Relaxed structures: Pnma BaSi2O5(100) on P63/mmc WSe2(0001)

2 cells of BaSi2O5(100) on 7 of WSe2(0001), with [011] along [5-4-10]; the film is strained by −1.3% and −4.7% in the plane and +2.5% along its normal. The learned potential PET-MAD placed the film on the substrate, for up to three pairs of terminations. DFT then relaxed up to 6 Å on each side of the interface, with the rest of the substrate held and the rest of the film rigid, and the same atoms of each slab alone.

The strained slab of Pnma BaSi2O5(100) alone (12 Ba, 60 O and 24 Si atoms), relaxed in r2SCAN+rVV10:
96
Lattice="-1.6497 8.5719 0 -6.5986 -5.7146 0 0 0 33.6" pbc="T T F"
Ba -1.869 2.227 7.257
Ba -5.993 3.655 7.257
O -5.758 -2.8 7.641
O -0.165 0.01 7.642
O -4.29 1.438 7.642
O -3.283 4.343 7.641
O -6.075 -0.317 8.627
O -3.6 6.827 8.627
Si -6.033 -1.912 8.919
Si -0.931 -0.517 8.919
Si -5.055 0.911 8.919
Si -3.559 5.231 8.919
O -1.833 0.742 9.472
O -5.957 2.171 9.472
O -0.922 3.37 9.472
O -5.046 4.799 9.472
O -5.128 -2.096 10.269
O -4.23 0.495 10.269
O -2.653 5.047 10.269
O -1.756 7.638 10.269
Si -4.239 -3.347 10.804
Si -2.758 0.928 10.804
Si -6.882 2.357 10.804
Si -1.764 3.796 10.804
O -2.775 2.54 11.109
O -6.899 3.969 11.109
O -3.475 -2.947 12.127
O -2.406 0.142 12.127
O -6.53 1.57 12.127
O -1.001 4.196 12.127
Ba -5.123 -0.648 12.747
Ba -2.648 6.496 12.747
Ba -1.661 2.156 13.918
Ba -5.785 3.585 13.918
O -5.81 -2.689 14.543
O -0.291 -0.056 14.542
O -4.415 1.372 14.542
O -3.335 4.454 14.543
O -4.042 -1.023 15.548
O -1.567 6.12 15.548
Si -5.052 -2.274 15.868
Si -4.062 0.584 15.867
Si -2.577 4.869 15.868
Si -1.588 7.727 15.867
O -4.155 -3.526 16.392
O -2.584 1.014 16.392
O -6.708 2.442 16.392
O -1.68 3.617 16.392
O -5.883 -1.841 17.203
O -0.856 -0.669 17.203
O -4.98 0.759 17.203
O -3.409 5.302 17.203
Si -1.752 0.583 17.727
Si -5.877 2.012 17.727
Si -0.763 3.442 17.728
Si -4.887 4.87 17.728
O -0.742 1.834 18.047
O -4.867 3.263 18.047
O -3.589 -2.913 19.053
O -2.511 0.168 19.052
O -6.635 1.597 19.052
O -1.115 4.231 19.053
Ba -4.961 -0.7 19.676
Ba -2.487 6.443 19.676
Ba -1.822 2.209 20.847
Ba -5.946 3.638 20.847
O -5.667 -2.724 21.471
O -0.147 -0.091 21.471
O -4.271 1.338 21.471
O -3.192 4.42 21.471
O -6.031 -0.328 22.473
O -3.556 6.815 22.473
Si -6.023 -1.938 22.792
Si -0.91 -0.492 22.793
Si -5.035 0.936 22.793
Si -3.548 5.205 22.792
O -1.811 0.75 23.325
O -5.935 2.179 23.325
O -0.898 3.35 23.328
O -5.022 4.779 23.328
O -5.106 -2.125 24.127
O -4.201 0.522 24.131
O -2.631 5.019 24.127
O -1.726 7.665 24.131
Si -4.195 -3.376 24.682
Si -2.708 0.936 24.683
Si -6.832 2.365 24.683
Si -1.721 3.767 24.682
O -2.731 2.532 24.97
O -6.855 3.96 24.97
O -3.437 -2.849 25.961
O -2.438 0.05 25.96
O -6.562 1.479 25.96
O -0.962 4.294 25.961
Ba -5.142 -0.632 26.362
Ba -2.668 6.511 26.362
